Relaxed structures from a DFT study of Zr(NEtMe)4 adsorbed on bare bixbyite In2O3(111)

They can include metastable forms and reference structures, such as a clean host or a free molecule. Learned potentials proposed many of the starting structures, and made any amorphous part.

A slab (C12H32In48N4O72Zr), relaxed in r2SCAN+rVV10 with the first 40 atoms held:
169
Lattice="14.3236 0 0 -7.1618 12.4046 0 0 0 32" pbc="T T F"
O -0.072 6.263 5
O 1.769 9.211 5
O -1.705 9.331 5
O 3.417 6.011 5.369
O -3.668 6.436 5.37
O 0.243 12.359 5.369
O 10.505 0.03 5.508
O 8.788 2.981 5.468
O 1.933 3.287 5.507
O 5.347 3.3 5.468
O 7.343 6.12 5.468
O 9.039 9.083 5.508
In -0.003 8.268 5.784
In 6.966 1.944 5.857
In 9.152 5.06 5.857
In 5.36 5.396 5.857
In -1.804 5.543 5.966
In 3.259 8.071 5.965
In -1.462 11.191 5.966
In 10.611 2.016 6.104
In 3.6 2.203 6.105
In 1.517 5.307 6.093
In 7.268 8.181 6.105
In -3.327 8.433 6.094
In 1.802 11.065 6.093
In 0.326 2.225 6.333
In -5.4 11.005 6.333
In 5.066 11.575 6.333
O 1.904 0.682 6.372
O 12.775 1.308 6.37
O 6.798 10.41 6.373
O 5.116 0.781 6.595
O 11.085 4.04 6.595
O 5.277 7.579 6.595
O -0.346 4.232 6.854
O 3.665 9.989 6.854
O -3.326 10.585 6.854
O 1.596 7.308 7.069
O -1.633 7.364 7.07
O 0.03 10.133 7.069
O 5.46 5.039 7.944
O 7.21 2.202 7.95
O 8.818 5.162 7.962
O 10.525 1.826 8.235
O 3.465 2.383 8.233
O 7.495 8.204 8.233
O 1.924 4.867 8.372
O -3.904 8.277 8.372
O 1.978 11.656 8.355
O 0.309 2.002 8.474
O -5.598 11.135 8.469
O 5.286 11.682 8.463
In 5.34 1.292 8.749
In 5.608 7.129 8.74
In 2.041 0.821 8.822
In 12.584 1.367 8.807
In 10.524 4.008 8.774
In 6.849 10.214 8.825
In 7.156 4.135 8.96
In -0.009 4.163 8.99
In -3.581 10.323 8.968
In 3.584 10.345 8.958
In 1.728 6.912 9.128
In -2.045 7.403 9.147
In 0.304 10.457 9.112
In 8.711 1.145 9.17
In 3.792 4.285 9.175
In 8.976 6.975 9.202
O 1.895 9.017 9.433
O -1.575 9.518 9.465
O -1.94 3.408 9.589
O -0.318 6.263 9.551
O 5.182 9.032 9.582
O -3.257 12.374 9.582
O 6.818 0.072 9.696
O 3.829 6.446 9.682
O 10.83 5.878 9.811
O 5.508 3.116 9.983
O 8.852 3.204 9.962
O 7.083 6.065 9.973
O 1.618 0.896 10.873
O 12.721 0.954 10.856
O 7.112 10.55 10.88
O 0.297 4.047 11.133
O -3.844 10.089 11.089
O 3.502 10.697 11.078
O 9.025 0.689 11.342
O 3.221 4.225 11.334
O 9.135 7.525 11.322
O 1.637 6.986 11.42
O 0.364 10.281 11.5
O -1.865 7.568 11.585
In 2.112 9.113 11.562
In -1.764 9.657 11.588
In 7.033 0.084 11.819
In -1.552 2.96 11.796
In -0.251 6.065 11.77
In 3.715 6.272 11.804
In -3.84 12.232 11.846
In 5.347 9.616 11.861
In 11.049 0.202 11.953
In 1.788 2.725 11.951
In 10.666 6.178 11.977
In 8.6 9.492 11.974
In 8.93 2.866 12.052
In 5.146 3.209 12.076
In 7.316 6.335 12.063
In 7.149 12.402 12.145
O 8.905 4.947 12.423
O 6.948 2.137 12.479
O 10.886 2.258 12.538
O 5.504 5.292 12.488
O 3.813 8.259 12.462
O -1.884 11.566 12.457
O 3.644 1.828 12.582
O -1.996 4.945 12.609
O 6.892 8.325 12.611
O 0.047 1.998 12.934
O -5.469 11.343 12.955
O 5.372 11.482 12.956
H 0.275 8.562 13.25
H -3.57 8.838 13.407
H 1.681 4.593 13.998
N 0.102 6.031 14.047
H 0.068 3.886 14.056
H 2.025 6.854 14.177
H -2.099 8.322 14.2
N -3.633 6.899 14.268
H 8.631 7.46 14.315
C -3.194 8.307 14.304
C 0.652 8.476 14.273
C 0.668 4.73 14.42
H 1.532 9.119 14.38
H 9.027 3.617 14.61
H 8.969 5.755 14.636
C 1.02 7.041 14.588
Zr -1.996 5.514 14.788
C 9.331 6.765 14.807
H -1.064 2.286 14.866
H -0.118 8.889 14.924
H 11.653 1.605 14.973
H 9.509 2.065 15.323
C 12.324 2.343 15.424
N 11.757 3.674 15.38
C 9.308 3.115 15.539
H 0.78 4.637 15.511
C -3.611 9.13 15.515
H -4.674 9.37 15.485
H -3.071 10.079 15.503
H 1.109 6.909 15.675
H 9.291 6.986 15.878
H 8.455 3.166 16.218
C 10.529 3.794 16.153
H 10.303 4.863 16.303
H -1.193 8.167 16.315
H 12.513 2.038 16.465
H -3.394 8.615 16.45
N -1.479 6.125 16.736
C -1.112 7.467 17.145
H 10.701 3.396 17.166
H -1.399 4.181 17.485
H -0.08 7.515 17.528
C -1.273 5.201 17.851
H -1.762 7.855 17.94
H -0.23 5.282 18.203
H 11.076 5.419 18.717
C -2.205 5.424 19.041
H -2.012 6.37 19.547
H -2.071 4.627 19.776

The free adsorbate (C12H32N4Zr), relaxed in r2SCAN+rVV10:
49
C12H32N4Zr
Zr 0.407 -0.209 -0.156
C -2.89 -2.446 -0.562
C -1.666 -2.193 0.314
N -0.409 -2.077 -0.405
C 0.011 -3.282 -1.079
H -2.99 -1.661 -1.314
H -2.817 -3.405 -1.076
H -3.798 -2.462 0.043
H -1.596 -2.984 1.08
H -1.832 -1.256 0.875
H 1.013 -3.147 -1.489
H 0.04 -4.141 -0.391
H -0.647 -3.558 -1.914
C -2.418 2.699 0.537
C -1.083 2.532 -0.186
N -0.902 1.238 -0.816
C -1.736 1.044 -1.984
H -2.524 1.935 1.31
H -3.26 2.608 -0.15
H -2.481 3.68 1.011
H -0.977 3.33 -0.94
H -0.274 2.682 0.539
H -2.811 1.036 -1.754
H -1.504 0.087 -2.461
H -1.566 1.834 -2.731
C -0.5 0.094 3.964
C 0.429 -0.642 3.001
N 0.819 0.135 1.841
C 1.723 1.224 2.152
H -1.411 0.407 3.448
H -0.025 0.984 4.379
H -0.781 -0.551 4.799
H 1.328 -0.969 3.551
H -0.068 -1.555 2.656
H 2.097 1.684 1.229
H 2.602 0.875 2.717
H 1.251 2.025 2.738
C 1.763 1.635 -2.951
C 2.756 0.702 -2.285
N 2.162 -0.081 -1.227
C 3.116 -0.999 -0.632
H 2.249 2.21 -3.741
H 1.333 2.332 -2.229
H 0.94 1.071 -3.396
H 3.605 1.288 -1.891
H 3.189 0.03 -3.044
H 3.986 -0.479 -0.203
H 3.492 -1.732 -1.361
H 2.654 -1.572 0.186
